Relaxed surfaces of Gd2Hf2O7 (Fd-3m)

Miller indices refer to the conventional cell with roughly a = 10.5 Å. A slab's termination, or an adsorbate's site, needn't be the most stable one. Unless it was free, the lattice is the bulk crystal's, which may come from another functional.

A (110) slab with CO added as an adsorbate (CGd8Hf8O29), relaxed in r2SCAN with the first 28 atoms held:
46
Lattice="7.4501 0 0 0 10.536 0 0 0 23.4099" pbc="T T F"
O 0.112 9.223 6.576
O 3.614 9.224 6.577
Gd 5.602 7.878 6.842
Hf 1.867 8.14 6.818
O 0.418 6.61 7.093
O 3.297 6.605 7.093
O 5.587 5.867 8.337
Gd 3.753 0.006 8.59
Gd 7.424 0.008 8.592
O 5.588 1.475 8.64
O 1.862 4.374 8.595
O 1.863 8.781 8.623
O 5.59 9.042 8.605
Hf 0.099 5.368 8.651
Hf 3.626 5.368 8.65
O 1.864 1.137 8.784
O 4.015 3.951 10.165
O 7.16 3.951 10.165
O 0.29 6.585 10.165
O 3.435 6.585 10.165
Gd 1.863 2.634 10.455
Hf 5.588 2.634 10.455
Hf 1.863 7.902 10.455
Gd 5.588 7.902 10.455
O 4.015 1.317 10.745
O 7.16 1.317 10.745
O 0.29 9.219 10.745
O 3.435 9.219 10.745
O 5.598 6.394 12.092
Hf 7.351 0.056 12.236
Gd 3.695 5.289 12.225
O 1.864 6.729 12.24
Hf 3.818 0.103 12.267
O 5.564 3.499 12.311
O 1.899 3.72 12.335
Gd 0.032 5.242 12.312
O 5.584 9.633 12.339
O 1.849 0.428 12.644
O 4.164 1.454 13.688
O 7.096 1.292 13.879
Gd 1.696 2.505 14.145
Hf 5.729 2.778 14.139
O 7.385 3.941 14.293
O 3.874 4.27 14.402
C 4 3.455 15.46
O 2.943 3.107 16.041

A (110) slab with CO added as an adsorbate (CGd8Hf8O29), relaxed in r2SCAN with the first 28 atoms held:
46
Lattice="7.4501 0 0 0 10.536 0 0 0 23.4099" pbc="T T F"
O 0.112 9.223 6.576
O 3.614 9.224 6.577
Gd 5.602 7.878 6.842
Hf 1.867 8.14 6.818
O 0.418 6.61 7.093
O 3.297 6.605 7.093
O 5.587 5.867 8.337
Gd 3.753 0.006 8.59
Gd 7.424 0.008 8.592
O 5.588 1.475 8.64
O 1.862 4.374 8.595
O 1.863 8.781 8.623
O 5.59 9.042 8.605
Hf 0.099 5.368 8.651
Hf 3.626 5.368 8.65
O 1.864 1.137 8.784
O 4.015 3.951 10.165
O 7.16 3.951 10.165
O 0.29 6.585 10.165
O 3.435 6.585 10.165
Gd 1.863 2.634 10.455
Hf 5.588 2.634 10.455
Hf 1.863 7.902 10.455
Gd 5.588 7.902 10.455
O 4.015 1.317 10.745
O 7.16 1.317 10.745
O 0.29 9.219 10.745
O 3.435 9.219 10.745
O 5.601 6.392 12.088
Hf 7.345 0.054 12.233
Gd 3.696 5.291 12.221
O 1.864 6.729 12.24
Hf 3.816 0.106 12.267
O 5.572 3.485 12.325
O 1.911 3.721 12.327
Gd 0.027 5.232 12.313
O 5.58 9.634 12.34
O 1.844 0.441 12.636
O 4.141 1.466 13.684
O 7.081 1.277 13.883
Gd 1.711 2.486 14.11
Hf 5.737 2.767 14.169
O 7.412 3.918 14.276
O 3.923 4.291 14.393
C 3.627 3.517 15.443
O 4.687 3.078 16.018

A (110) slab with CO added as an adsorbate (CGd8Hf8O29), relaxed in r2SCAN with the first 28 atoms held:
46
Lattice="7.4501 0 0 0 10.536 0 0 0 23.4099" pbc="T T F"
O 0.112 9.223 6.576
O 3.614 9.224 6.577
Gd 5.602 7.878 6.842
Hf 1.867 8.14 6.818
O 0.418 6.61 7.093
O 3.297 6.605 7.093
O 5.587 5.867 8.337
Gd 3.753 0.006 8.59
Gd 7.424 0.008 8.592
O 5.588 1.475 8.64
O 1.862 4.374 8.595
O 1.863 8.781 8.623
O 5.59 9.042 8.605
Hf 0.099 5.368 8.651
Hf 3.626 5.368 8.65
O 1.864 1.137 8.784
O 4.015 3.951 10.165
O 7.16 3.951 10.165
O 0.29 6.585 10.165
O 3.435 6.585 10.165
Gd 1.863 2.634 10.455
Hf 5.588 2.634 10.455
Hf 1.863 7.902 10.455
Gd 5.588 7.902 10.455
O 4.015 1.317 10.745
O 7.16 1.317 10.745
O 0.29 9.219 10.745
O 3.435 9.219 10.745
O 5.584 6.414 12.13
Hf 3.73 0.035 12.315
Hf 7.395 0.063 12.333
O 5.56 3.536 12.314
O 1.847 4.016 12.275
Gd 7.299 5.1 12.342
Gd 3.816 5.166 12.334
O 5.567 9.745 12.269
O 1.85 1.085 12.351
O 2.116 7.44 12.583
C 2.132 8.703 13.102
O 1.014 9.096 13.536
O 4.086 1.319 13.886
O 7.003 1.343 13.853
Gd 1.864 2.633 13.99
Hf 5.551 2.787 14.125
O 3.839 3.965 14.299
O 7.264 3.958 14.311

A (110) slab with CO added as an adsorbate (CGd8Hf8O29), relaxed in r2SCAN with the first 28 atoms held:
46
Lattice="7.4501 0 0 0 10.536 0 0 0 23.4099" pbc="T T F"
O 0.112 9.223 6.576
O 3.614 9.224 6.577
Gd 5.602 7.878 6.842
Hf 1.867 8.14 6.818
O 0.418 6.61 7.093
O 3.297 6.605 7.093
O 5.587 5.867 8.337
Gd 3.753 0.006 8.59
Gd 7.424 0.008 8.592
O 5.588 1.475 8.64
O 1.862 4.374 8.595
O 1.863 8.781 8.623
O 5.59 9.042 8.605
Hf 0.099 5.368 8.651
Hf 3.626 5.368 8.65
O 1.864 1.137 8.784
O 4.015 3.951 10.165
O 7.16 3.951 10.165
O 0.29 6.585 10.165
O 3.435 6.585 10.165
Gd 1.863 2.634 10.455
Hf 5.588 2.634 10.455
Hf 1.863 7.902 10.455
Gd 5.588 7.902 10.455
O 4.015 1.317 10.745
O 7.16 1.317 10.745
O 0.29 9.219 10.745
O 3.435 9.219 10.745
O 5.616 6.35 12.14
Hf 7.39 0.085 12.231
O 5.602 9.679 12.249
O 5.615 3.459 12.339
O 1.879 3.845 12.32
Hf 3.756 10.52 12.317
O 1.854 0.904 12.395
Gd 3.834 5.094 12.428
Gd 7.39 5.098 12.427
C 2.183 7.881 12.723
O 2.017 6.634 13.118
O 2.772 8.736 13.45
O 7.054 1.233 13.874
O 4.123 1.252 13.879
Gd 1.895 2.528 14.034
Hf 5.601 2.708 14.141
O 3.897 3.86 14.353
O 7.316 3.862 14.352

A (110) slab with CO added as an adsorbate (CGd8Hf8O29), relaxed in r2SCAN with the first 28 atoms held:
46
Lattice="7.4501 0 0 0 10.536 0 0 0 23.4099" pbc="T T F"
O 0.112 9.223 6.576
O 3.614 9.224 6.577
Gd 5.602 7.878 6.842
Hf 1.867 8.14 6.818
O 0.418 6.61 7.093
O 3.297 6.605 7.093
O 5.587 5.867 8.337
Gd 3.753 0.006 8.59
Gd 7.424 0.008 8.592
O 5.588 1.475 8.64
O 1.862 4.374 8.595
O 1.863 8.781 8.623
O 5.59 9.042 8.605
Hf 0.099 5.368 8.651
Hf 3.626 5.368 8.65
O 1.864 1.137 8.784
O 4.015 3.951 10.165
O 7.16 3.951 10.165
O 0.29 6.585 10.165
O 3.435 6.585 10.165
Gd 1.863 2.634 10.455
Hf 5.588 2.634 10.455
Hf 1.863 7.902 10.455
Gd 5.588 7.902 10.455
O 4.015 1.317 10.745
O 7.16 1.317 10.745
O 0.29 9.219 10.745
O 3.435 9.219 10.745
O 5.586 6.402 12.117
Hf 3.83 0.087 12.253
Hf 7.352 0.102 12.265
O 5.585 3.511 12.282
O 1.869 3.751 12.323
Gd 0.027 5.269 12.332
Gd 3.694 5.278 12.307
O 1.866 6.74 12.268
O 5.59 9.637 12.33
O 1.867 0.522 12.604
O 4.109 1.357 13.817
O 7.01 1.357 13.806
Gd 2.016 2.55 14.082
Hf 5.613 2.892 14.092
O 3.843 3.961 14.336
O 7.261 4.047 14.354
C 1.284 3.635 16.476
O 0.916 4.304 17.305

A (110) slab with H2O added as an adsorbate (Gd8H2Hf8O29), relaxed in r2SCAN with the first 28 atoms held:
47
Lattice="7.4501 0 0 0 10.536 0 0 0 23.4099" pbc="T T F"
O 0.112 9.223 6.576
O 3.614 9.224 6.577
Gd 5.602 7.878 6.842
Hf 1.867 8.14 6.818
O 0.418 6.61 7.093
O 3.297 6.605 7.093
O 5.587 5.867 8.337
Gd 3.753 0.006 8.59
Gd 7.424 0.008 8.592
O 5.588 1.475 8.64
O 1.862 4.374 8.595
O 1.863 8.781 8.623
O 5.59 9.042 8.605
Hf 0.099 5.368 8.651
Hf 3.626 5.368 8.65
O 1.864 1.137 8.784
O 4.015 3.951 10.165
O 7.16 3.951 10.165
O 0.29 6.585 10.165
O 3.435 6.585 10.165
Gd 1.863 2.634 10.455
Hf 5.588 2.634 10.455
Hf 1.863 7.902 10.455
Gd 5.588 7.902 10.455
O 4.015 1.317 10.745
O 7.16 1.317 10.745
O 0.29 9.219 10.745
O 3.435 9.219 10.745
O 5.589 6.437 12.143
Hf 0.027 0.095 12.297
Hf 3.701 0.093 12.296
O 1.862 1.248 12.277
O 5.588 3.509 12.304
O 1.863 3.993 12.266
Gd 3.802 5.164 12.308
Gd 7.375 5.164 12.309
O 5.587 9.827 12.287
O 1.863 6.832 12.417
H 1.864 7.611 13.009
O 1.863 9.434 13.213
O 4.097 1.303 13.889
O 7.077 1.301 13.89
Gd 1.862 2.683 13.988
Hf 5.587 2.785 14.105
H 1.863 9.48 14.175
O 3.886 3.959 14.306
O 7.292 3.957 14.305

A (110) slab with H2O added as an adsorbate (Gd8H2Hf8O29), relaxed in r2SCAN with the first 28 atoms held:
47
Lattice="7.4501 0 0 0 10.536 0 0 0 23.4099" pbc="T T F"
O 0.112 9.223 6.576
O 3.614 9.224 6.577
Gd 5.602 7.878 6.842
Hf 1.867 8.14 6.818
O 0.418 6.61 7.093
O 3.297 6.605 7.093
O 5.587 5.867 8.337
Gd 3.753 0.006 8.59
Gd 7.424 0.008 8.592
O 5.588 1.475 8.64
O 1.862 4.374 8.595
O 1.863 8.781 8.623
O 5.59 9.042 8.605
Hf 0.099 5.368 8.651
Hf 3.626 5.368 8.65
O 1.864 1.137 8.784
O 4.015 3.951 10.165
O 7.16 3.951 10.165
O 0.29 6.585 10.165
O 3.435 6.585 10.165
Gd 1.863 2.634 10.455
Hf 5.588 2.634 10.455
Hf 1.863 7.902 10.455
Gd 5.588 7.902 10.455
O 4.015 1.317 10.745
O 7.16 1.317 10.745
O 0.29 9.219 10.745
O 3.435 9.219 10.745
O 5.597 6.406 12.111
Hf 7.347 0.066 12.228
Gd 3.716 5.267 12.212
O 1.867 6.728 12.242
Hf 3.821 0.114 12.261
O 5.543 3.479 12.329
O 1.913 3.724 12.309
Gd 0.009 5.212 12.311
O 5.58 9.645 12.335
O 1.851 0.54 12.571
O 7.095 1.291 13.845
O 4.108 1.416 13.77
Gd 1.747 2.508 14.045
Hf 5.691 2.731 14.249
O 7.436 3.918 14.249
O 3.766 4.126 14.378
H 3.843 4.524 15.251
O 5.478 2.802 16.234
H 5.966 3.243 16.926

A (110) slab with H2O added as an adsorbate (Gd8H2Hf8O29), relaxed in r2SCAN with the first 28 atoms held:
47
Lattice="7.4501 0 0 0 10.536 0 0 0 23.4099" pbc="T T F"
O 0.112 9.223 6.576
O 3.614 9.224 6.577
Gd 5.602 7.878 6.842
Hf 1.867 8.14 6.818
O 0.418 6.61 7.093
O 3.297 6.605 7.093
O 5.587 5.867 8.337
Gd 3.753 0.006 8.59
Gd 7.424 0.008 8.592
O 5.588 1.475 8.64
O 1.862 4.374 8.595
O 1.863 8.781 8.623
O 5.59 9.042 8.605
Hf 0.099 5.368 8.651
Hf 3.626 5.368 8.65
O 1.864 1.137 8.784
O 4.015 3.951 10.165
O 7.16 3.951 10.165
O 0.29 6.585 10.165
O 3.435 6.585 10.165
Gd 1.863 2.634 10.455
Hf 5.588 2.634 10.455
Hf 1.863 7.902 10.455
Gd 5.588 7.902 10.455
O 4.015 1.317 10.745
O 7.16 1.317 10.745
O 0.29 9.219 10.745
O 3.435 9.219 10.745
O 5.614 6.398 12.113
Hf 7.341 0.079 12.245
Hf 3.808 0.095 12.257
O 5.595 3.501 12.284
O 1.924 3.776 12.305
Gd 0.053 5.248 12.323
Gd 3.713 5.298 12.283
O 1.876 6.751 12.266
O 5.567 9.625 12.302
O 1.841 0.502 12.618
O 4.093 1.405 13.789
O 6.874 1.209 13.872
Hf 5.641 2.894 14.098
Gd 2.13 2.663 14.163
O 7.348 3.95 14.304
O 3.918 4.01 14.388
H 0.288 1.061 15.114
O 1.03 1.231 15.81
H 1.301 0.388 16.178

A (110) slab with H2O added as an adsorbate (Gd8H2Hf8O29), relaxed in r2SCAN with the first 28 atoms held:
47
Lattice="7.4501 0 0 0 10.536 0 0 0 23.4099" pbc="T T F"
O 0.112 9.223 6.576
O 3.614 9.224 6.577
Gd 5.602 7.878 6.842
Hf 1.867 8.14 6.818
O 0.418 6.61 7.093
O 3.297 6.605 7.093
O 5.587 5.867 8.337
Gd 3.753 0.006 8.59
Gd 7.424 0.008 8.592
O 5.588 1.475 8.64
O 1.862 4.374 8.595
O 1.863 8.781 8.623
O 5.59 9.042 8.605
Hf 0.099 5.368 8.651
Hf 3.626 5.368 8.65
O 1.864 1.137 8.784
O 4.015 3.951 10.165
O 7.16 3.951 10.165
O 0.29 6.585 10.165
O 3.435 6.585 10.165
Gd 1.863 2.634 10.455
Hf 5.588 2.634 10.455
Hf 1.863 7.902 10.455
Gd 5.588 7.902 10.455
O 4.015 1.317 10.745
O 7.16 1.317 10.745
O 0.29 9.219 10.745
O 3.435 9.219 10.745
O 5.653 6.372 12.034
Hf 3.821 0.067 12.231
Hf 7.35 0.052 12.229
O 1.796 6.785 12.235
Gd 0.031 5.245 12.34
Gd 3.667 5.415 12.292
O 5.598 9.597 12.27
O 5.484 3.431 12.381
O 1.959 3.722 12.396
O 1.859 0.568 12.572
O 4.272 1.183 13.784
O 7.099 1.212 13.908
Gd 1.757 2.462 14.122
Hf 5.656 2.67 14.154
O 7.37 3.82 14.345
O 3.86 5.759 14.45
H 4.129 6.538 14.936
O 3.868 3.328 15.096
H 3.844 4.331 15.132
